Relaxed structures from a DFT study of the gas-phase protolysis SiHCl3 + HN(CH3)2 → SiHCl2N(CH3)2 + HCl

They can include metastable forms and fragments. Learned potentials proposed many of the starting structures.

The reactants' complex (2 C, 3 Cl, 8 H, 1 N and 1 Si atoms, singlet), relaxed in ωB97X-D3(BJ):
15
pbc="F F F"
Cl -2.501 -0.515 1
Si -1.11 1.019 0.926
H -1.076 1.872 -0.273
Cl -2.184 2.391 2.114
Cl 0.541 0.867 2.161
C 0.44 -1.583 0.054
H 1.249 -1.414 0.775
H -0.383 -2.103 0.558
H 0.818 -2.205 -0.774
N -0.033 -0.278 -0.442
H -0.777 -0.452 -1.113
C 1.047 0.456 -1.123
H 1.47 -0.133 -1.953
H 1.839 0.673 -0.395
H 0.658 1.406 -1.515
